Relaxed point defects in SrBiO3 (P21/c)

Each is one defect in a periodic cell, named by the atoms that it adds and removes. Nearby atoms may have rearranged, and its site needn't be the most stable one. Unless it was free, the lattice is the bulk crystal's, which may come from another functional.

One interstitial H atom (Bi16HO48Sr16, charge +1), loosely relaxed in r2SCAN:
81
Lattice="-11.895 0 -0.0029 -5.9365 6.1284 8.4936 5.9365 6.1284 -8.4936" pbc="T T T"
Bi -5.974 6.159 -8.407
O 0.529 6.375 -6.464
Sr 2.877 5.583 -6.404
Sr -2.85 5.805 -6.384
O -5.244 6.417 -6.417
H 4.102 7.576 -6.162
O -7.841 7.529 -5.133
O -7.215 4.239 -4.748
O -1.272 4.261 -4.663
O -1.839 7.427 -4.731
Bi -5.923 6.108 -4.298
Bi -0.005 6.143 -4.225
Bi -2.946 9.185 -4.217
O -4.145 4.836 -3.811
O 1.885 4.832 -3.826
O -4.687 8.009 -3.843
O 1.275 8.015 -3.816
O -8.241 8.815 -2.344
O -8.258 2.824 -2.222
O -2.427 2.843 -2.2
O -2.338 8.886 -2.195
Sr -5.834 3.383 -2.13
Sr 0.03 3.361 -2.1
Sr -9.014 6.395 -2.092
Sr -3.06 6.398 -2.142
Sr -5.856 9.475 -2.141
Sr 0.075 9.544 -2.103
O -6.559 5.875 -2.021
O -0.625 5.865 -2.024
O -4.824 1.74 -0.499
O -10.201 4.921 -0.453
O -10.76 7.871 -0.495
O -4.792 7.856 -0.507
O -10.818 1.807 -0.391
O -4.228 4.942 -0.45
O -10.21 11.092 -0.414
O -4.21 11.099 -0.386
Bi -8.89 3.082 -0.02
Bi -5.953 6.128 0
Bi -0.005 6.13 -0.003
Bi -2.969 9.148 -0.02
Bi -8.917 9.197 -0.03
Bi -3.002 3.085 0.052
O -7.694 1.164 0.4
O -7.675 7.327 0.439
O -7.086 4.387 0.494
O -1.161 4.401 0.486
O -1.691 7.337 0.476
O -7.074 10.49 0.473
O -1.153 10.537 0.527
O -1.692 1.245 0.804
O -11.267 6.321 2.025
O -5.386 6.384 2.048
Sr -6.09 2.758 2.148
Sr -11.768 2.93 2.086
Sr -8.811 5.849 2.134
Sr -2.932 5.899 2.1
Sr -11.953 8.866 2.109
Sr -6.067 8.87 2.128
O -9.37 3.351 2.22
O -3.692 3.441 2.228
O -3.614 9.28 2.23
O -9.489 9.409 2.171
O -13.167 4.259 3.757
O -13.714 7.428 3.751
O -7.778 7.445 3.78
O -7.147 4.234 3.924
Bi -3.014 3.145 4.221
Bi -11.914 6.123 4.243
Bi -8.921 9.19 4.236
Bi -5.942 6.155 4.302
Bi -14.847 9.167 4.259
O -10.64 8.014 4.653
O -10.055 4.78 4.756
O -4.657 8.003 4.785
O -4.109 4.844 4.854
Sr -9.052 6.449 6.348
Sr -14.941 6.466 6.443
O -12.508 5.835 6.457
O -6.609 5.98 6.548
Bi -11.899 6.128 8.478

One interstitial H atom (Bi16HO48Sr16, charge -1), loosely relaxed in r2SCAN:
81
Lattice="-11.895 0 -0.0029 -5.9365 6.1284 8.4936 5.9365 6.1284 -8.4936" pbc="T T T"
O 0.595 6.413 -6.461
Sr -2.641 5.721 -6.374
Sr 3.06 5.852 -6.358
O -4.767 6.921 -6.338
O -1.813 7.482 -4.785
O -7.209 4.237 -4.67
O -1.247 4.193 -4.699
O -7.726 7.503 -4.744
Bi -5.836 6.172 -4.242
Bi 0.026 6.154 -4.247
Bi -2.992 9.171 -4.21
Bi 2.938 9.19 -4.243
O 1.862 4.841 -3.743
O 1.267 7.963 -3.749
O -4.066 4.82 -3.64
O -4.642 7.939 -3.554
O -2.329 2.731 -2.262
O -8.275 2.793 -2.235
Sr 0.061 3.401 -2.242
O -8.309 8.936 -2.219
O -2.285 8.947 -2.237
Sr -5.88 3.419 -2.125
O -6.508 5.933 -2.135
Sr -8.955 6.434 -2.094
Sr 0.118 9.513 -2.099
O -0.605 5.898 -2.049
Sr -3.033 6.474 -2.021
Sr -5.878 9.485 -2.03
O -10.675 1.804 -0.827
O -10.078 10.958 -0.621
O -4.831 1.771 -0.517
O -10.783 7.898 -0.466
O -10.175 4.951 -0.446
O -4.233 4.998 -0.422
O -4.2 11.099 -0.446
O -4.897 7.915 -0.348
Bi -8.987 2.986 -0.112
Bi -11.86 0.027 -0.042
Bi -2.994 3.031 -0.035
Bi -5.971 6.116 -0.026
Bi -0.009 6.131 -0.016
Bi -8.942 9.213 -0.018
Bi -2.927 9.243 0.034
O -7.049 4.314 0.323
O -7.748 7.184 0.332
O -7.665 1.178 0.417
O -1.203 4.42 0.435
O -1.752 7.289 0.436
O -7.027 10.457 0.461
O -1.765 1.337 0.589
O -1.206 10.41 0.633
Sr -6.053 2.789 2.047
Sr -8.863 5.718 2.017
O -11.291 6.32 2.017
O -5.429 6.293 2.032
Sr -12.205 2.889 2.101
Sr -2.982 5.819 2.087
Sr -12.004 8.825 2.145
Sr -5.993 8.808 2.099
H -10.155 1.635 2.224
O -3.595 3.291 2.2
O -9.624 9.548 2.245
O -3.61 9.476 2.2
O -9.676 3.202 2.288
O -7.884 7.411 3.648
O -7.294 4.289 3.664
O -13.763 7.418 3.727
O -13.249 4.345 3.789
Bi -11.911 6.122 4.25
Bi -8.94 9.183 4.234
Bi -2.965 9.202 4.226
Bi -6.05 6.113 4.251
O -4.703 8.034 4.556
O -4.201 4.766 4.702
O -10.662 8.027 4.698
O -10.106 4.745 4.796
Sr -14.956 6.397 6.264
Sr -9.038 6.418 6.329
O -12.52 5.85 6.432
O -6.681 5.797 6.416
Bi -11.873 6.132 8.466

Rb in place of one Sr atom (Bi16O48RbSr15, charge +1), loosely relaxed in r2SCAN:
80
Lattice="-11.895 0 -0.0029 -5.9365 6.1284 8.4936 5.9365 6.1284 -8.4936" pbc="T T T"
Bi 0.002 6.12 -8.465
O -5.389 6.401 -6.462
O 0.597 6.354 -6.451
Sr -2.915 5.812 -6.399
Sr 3.046 5.815 -6.375
O -7.725 7.495 -4.825
O -7.237 4.286 -4.7
O -1.275 4.255 -4.652
O -1.868 7.405 -4.746
Bi -3.005 3.08 -4.27
Bi -5.958 6.154 -4.279
Bi -2.974 9.174 -4.26
Bi -0.012 6.136 -4.221
O 1.186 8.114 -3.984
O 1.67 4.65 -3.888
O -4.133 4.826 -3.839
O -4.713 8.022 -3.826
O -8.276 2.79 -2.243
O -2.381 8.93 -2.222
O -8.295 9.161 -2.245
Sr 0.073 9.488 -2.164
O -2.461 2.881 -2.093
Sr 0.065 3.348 -2.148
Sr -5.846 3.37 -2.129
Rb -8.907 6.299 -2.127
Sr -3.152 6.415 -2.128
Sr -5.83 9.51 -2.111
O -6.146 5.919 -2.042
O -0.673 5.872 -2.036
O -10.74 1.727 -0.49
O -10.182 11.063 -0.457
O -4.714 1.815 -0.428
O -4.148 4.826 -0.36
O -4.762 7.897 -0.42
O -10.903 7.967 -0.364
O -4.219 11.068 -0.433
O -10.387 4.765 -0.324
Bi -8.912 3.056 -0.02
Bi -2.972 3.063 0.008
Bi -5.925 6.139 0.047
Bi -0.052 6.135 -0.021
Bi -8.929 9.147 -0.03
Bi -2.963 9.18 0.001
O -1.776 1.288 0.388
O -7.093 4.397 0.449
O -7.626 1.22 0.468
O -1.28 4.315 0.46
O -1.77 7.284 0.452
O -7.107 10.524 0.49
O -1.187 10.582 0.494
O -7.598 7.347 0.566
O -11.346 6.316 2.036
Sr -11.931 2.82 2.078
Sr -6.019 2.754 2.142
O -3.532 3.24 2.075
Sr -2.886 5.806 2.142
O -5.32 6.359 2.066
Sr -11.984 8.888 2.081
Sr -6.001 8.928 2.147
O -9.484 3.305 2.204
Sr -8.861 5.824 2.16
O -9.528 9.417 2.191
O -3.535 9.387 2.174
O -13.164 4.294 3.73
O -13.7 7.449 3.713
O -7.194 4.242 3.816
O -7.775 7.453 3.873
Bi -14.834 3.059 4.225
Bi -11.887 6.128 4.225
Bi -5.926 6.123 4.248
Bi -2.961 9.163 4.234
O -4.093 4.845 4.602
O -10.039 4.809 4.715
O -4.652 7.928 4.712
O -10.624 7.994 4.691
Sr -14.9 6.374 6.347
O -6.545 5.884 6.449
Sr -9.002 6.43 6.351
O -12.405 5.958 6.474
Bi -5.923 6.133 8.474

Rb in place of one Sr atom (Bi40O120RbSr39, charge -1), relaxed in r2SCAN:
200
Lattice="-11.884 6.1284 8.4922 -11.906 6.1284 -8.498 -5.9365 -12.2568 8.4936" pbc="T T T"
O -13.733 1.295 -4.741
O -13.196 4.269 -4.685
Bi -14.88 3.029 -4.261
Bi -8.926 3.065 -4.256
O -16.172 4.659 -3.909
O -16.685 8.129 -3.941
O -10.651 1.888 -3.799
O -10.035 4.833 -3.81
O -14.25 2.819 -2.228
O -8.324 2.829 -2.219
Sr -14.958 0.303 -2.116
Sr -9.014 0.327 -2.109
Sr -17.759 3.36 -2.145
Sr -11.809 3.386 -2.129
Rb -14.883 6.325 -2.128
O -12.518 -0.256 -2.028
O -18.476 5.867 -2.014
O -12.155 5.904 -2.026
O -16.728 -4.371 -0.504
O -16.136 -1.194 -0.452
O -16.699 1.736 -0.518
O -4.833 1.748 -0.492
O -10.787 1.768 -0.488
O -22.084 11.076 -0.453
O -10.181 -1.182 -0.449
O -16.287 4.791 -0.292
O -10.082 4.982 -0.3
O -16.851 7.974 -0.345
Bi -14.874 -3.068 -0.002
Bi -17.845 0.004 -0.005
Bi -11.896 0 0.001
Bi -5.952 -0.01 0.013
Bi -0.007 0.002 0.006
Bi -14.876 3.055 -0.004
Bi -8.91 3.065 0.028
Bi -17.883 6.131 0.019
Bi -20.822 9.186 -0.002
O -13.611 -4.941 0.444
O -19.545 1.207 0.438
O -13.618 1.179 0.448
O -13.021 -1.754 0.496
O -7.066 -1.774 0.508
O -18.975 -1.747 0.477
O -7.664 1.165 0.46
O -19.073 4.411 0.544
O -13.012 4.39 0.457
O -19.613 7.301 0.461
O -17.201 -5.856 2.021
O -11.278 -5.879 2.036
O -5.326 0.237 2.039
O -17.211 0.277 2.017
O -11.276 0.256 2.029
O -23.167 6.394 2.024
Sr -14.779 -6.451 2.112
Sr -17.939 -3.359 2.116
Sr -11.989 -3.385 2.13
Sr -20.737 -0.295 2.109
Sr -14.784 -0.313 2.118
Sr -8.838 -0.322 2.125
Sr -2.891 -0.333 2.128
Sr -17.915 2.791 2.099
Sr -11.987 2.753 2.112
Sr -20.742 5.808 2.138
Sr -14.8 5.809 2.114
O -17.25 6.366 2.06
Sr -23.88 8.883 2.143
Sr -17.915 8.875 2.098
Sr -6.015 -3.349 2.159
O -3.555 -2.889 2.182
O -21.435 -2.771 2.189
O -15.497 -2.799 2.218
O -9.561 -2.815 2.22
Sr -6.012 2.744 2.165
O -21.462 3.31 2.227
O -15.467 3.297 2.22
O -9.555 3.304 2.233
O -21.441 9.432 2.207
O -13.751 -4.814 3.734
O -19.659 -4.749 3.671
O -19.114 -1.832 3.75
O -19.682 1.318 3.73
O -13.74 1.304 3.74
O -13.141 -8.019 3.782
O -7.791 -4.803 3.756
O -13.154 -1.881 3.799
O -7.243 -1.841 3.787
O -7.814 1.298 3.756
O -19.096 4.24 3.803
O -25.051 4.253 3.8
O -13.145 4.251 3.779
O -19.698 7.429 3.767
Bi -17.836 -6.103 4.23
Bi -5.948 -6.14 4.245
Bi -14.872 -3.066 4.243
Bi -8.929 -3.059 4.249
Bi -20.82 -3.042 4.227
Bi -23.781 0 4.238
Bi -17.842 0.01 4.231
Bi -20.812 3.054 4.25
Bi -14.855 3.061 4.245
Bi -23.777 6.118 4.246
Bi -11.909 -6.136 4.257
Bi -11.899 0.002 4.252
Bi -5.943 0.014 4.267
Bi -8.92 3.057 4.256
Bi -17.845 6.127 4.253
Bi -11.898 6.133 4.258
O -10.052 -7.442 4.747
O -10.638 -4.254 4.702
O -4.658 -4.329 4.722
O -16.598 -4.235 4.688
O -21.936 -1.256 4.686
O -15.991 -1.311 4.74
O -22.534 1.879 4.697
O -16.571 1.884 4.701
O -10.635 1.874 4.712
O -15.983 4.816 4.739
O -16.591 8.006 4.702
O -10.062 -1.319 4.756
O -21.923 4.815 4.754
O -10.047 4.807 4.763
O -8.301 -9.449 6.269
O -14.261 -3.33 6.271
O -8.295 -3.308 6.278
O -20.211 -3.095 6.257
O -26.131 2.808 6.273
O -20.183 2.779 6.274
O -14.216 2.797 6.256
O -8.277 2.796 6.276
Sr -11.815 -8.884 6.371
Sr -5.871 -8.877 6.373
Sr -15.023 -5.82 6.386
Sr -9.003 -5.809 6.371
Sr -11.821 -2.755 6.363
Sr -23.691 -2.75 6.362
Sr -17.751 -2.736 6.38
Sr -26.835 0.31 6.373
Sr -20.877 0.265 6.38
Sr -14.961 0.312 6.372
Sr -9.003 0.303 6.378
Sr -23.698 3.37 6.371
Sr -17.753 3.369 6.365
Sr -11.796 3.382 6.368
Sr -14.957 6.446 6.378
O -12.565 -6.401 6.471
O -6.568 -6.377 6.465
O -24.397 -0.265 6.467
O -12.529 -0.259 6.47
O -18.429 -0.23 6.462
O -18.471 5.863 6.484
O -12.53 5.865 6.479
O -10.183 -7.314 8.023
O -10.784 -4.39 7.981
O -10.186 -1.192 8.032
O -22.657 1.745 8.002
O -16.701 1.755 7.996
O -10.769 1.753 7.992
O -16.703 -4.314 8.067
O -22.065 -1.196 8.066
O -16.117 -1.181 8.057
O -16.118 4.941 8.055
Bi -8.927 -9.188 8.495
Bi -17.79 -6.112 8.539
Bi -11.904 -6.134 8.488
Bi -20.816 -3.105 8.472
Bi -14.86 -3.062 8.509
Bi -8.931 -3.055 8.5
Bi -23.78 -0.007 8.498
Bi -17.834 0.008 8.501
Bi -11.888 0.002 8.495
Bi -20.803 3.056 8.495
Bi -14.85 3.057 8.486
O -7.662 -11.076 8.942
O -13.6 1.188 8.946
O -12.992 -7.903 9.007
O -19.48 -4.906 9.031
O -13.603 -4.938 8.964
O -24.928 -1.742 8.998
O -18.979 -1.737 8.985
O -12.998 -1.741 9.007
O -19.548 1.195 8.954
O -13.002 4.376 9.014
O -11.268 -5.872 10.516
O -17.207 0.267 10.524
Sr -14.762 -6.457 10.618
O -17.182 -5.868 10.566
Sr -17.927 -3.369 10.614
Sr -11.985 -3.383 10.629
Sr -20.724 -0.321 10.606
Sr -14.774 -0.301 10.61
O -21.422 -2.812 10.707
O -15.491 -2.785 10.72
O -13.747 -4.807 12.245
O -13.158 -7.997 12.288
O -19.701 -4.84 12.259
O -19.1 -1.892 12.29
Bi -20.812 -3.071 12.737
Bi -14.863 -3.063 12.745
O -16.576 -4.246 13.21
O -15.986 -1.316 13.252

One Bi vacancy (Bi15O48Sr16), relaxed in r2SCAN:
79
Lattice="-11.895 0 -0.0029 -5.9365 6.1284 8.4936 5.9365 6.1284 -8.4936" pbc="T T T"
Bi -0.009 6.117 -8.467
O -5.532 6.182 -6.584
O 0.658 6.292 -6.466
Sr 3.3 5.779 -6.199
Sr -3.15 5.866 -6.171
O -7.265 4.137 -4.649
O -1.16 4.185 -4.64
O -7.94 7.521 -4.607
O -1.868 7.462 -4.648
Bi -0.006 6.128 -4.248
O -3.966 4.736 -3.891
O 1.149 8.072 -3.855
O 1.857 4.795 -3.847
O -4.641 8.12 -3.849
Sr -5.86 3.669 -2.494
Sr -8.756 6.391 -2.327
Sr -3.311 6.478 -2.296
O -2.31 2.728 -2.221
O -8.297 2.828 -2.217
Sr 0.103 3.403 -2.142
O -8.426 8.967 -2.142
O -2.431 9.006 -2.077
Sr -5.942 9.37 -2.133
Sr 0.049 9.458 -2.097
O -0.669 5.965 -2.029
O -6.374 6.075 -1.914
O -10.702 1.666 -0.61
O -4.804 1.704 -0.505
O -10.169 4.988 -0.507
O -10.235 10.944 -0.479
O -4.211 10.888 -0.461
O -4.201 4.972 -0.405
O -10.721 7.934 -0.37
O -4.681 7.971 -0.391
Bi -8.921 3.064 -0.002
Bi -2.974 3.064 -0.001
Bi -0.002 6.14 -0.028
Bi -8.921 9.193 -0.002
Bi -2.974 9.193 -0.001
Bi -5.927 6.111 0.063
O -1.747 1.156 0.404
O -1.267 10.414 0.39
O -7.121 10.451 0.366
O -7.673 1.14 0.503
O -1.144 4.425 0.504
O -7.607 7.441 0.474
O -1.737 7.497 0.459
O -7.14 4.462 0.606
O -11.393 6.428 2.022
O -5.305 6.416 2.04
Sr -6.05 2.726 2.141
Sr -2.844 5.838 2.067
Sr -8.917 5.863 2.085
Sr -5.997 8.927 2.095
Sr -11.901 9.015 2.128
O -9.416 9.419 2.138
O -3.517 9.379 2.076
O -9.545 3.3 2.213
O -3.637 3.4 2.219
Sr -11.982 2.46 2.49
O -7.775 7.421 3.706
O -13.161 4.242 3.914
O -7.175 4.213 3.874
O -13.816 7.319 3.861
Bi -8.933 3.122 4.244
Bi -3.05 3.098 4.241
Bi -11.889 6.128 4.245
Bi -5.942 6.128 4.246
Bi -14.846 9.134 4.245
Bi -8.834 9.159 4.251
O -9.963 4.938 4.628
O -10.618 8.015 4.575
O -4.709 8.044 4.618
O -4.109 4.836 4.786
Sr -14.862 6.394 6.404
Sr -9.039 6.419 6.425
O -12.386 5.829 6.467
O -6.579 5.841 6.452
Bi -5.957 6.145 8.429
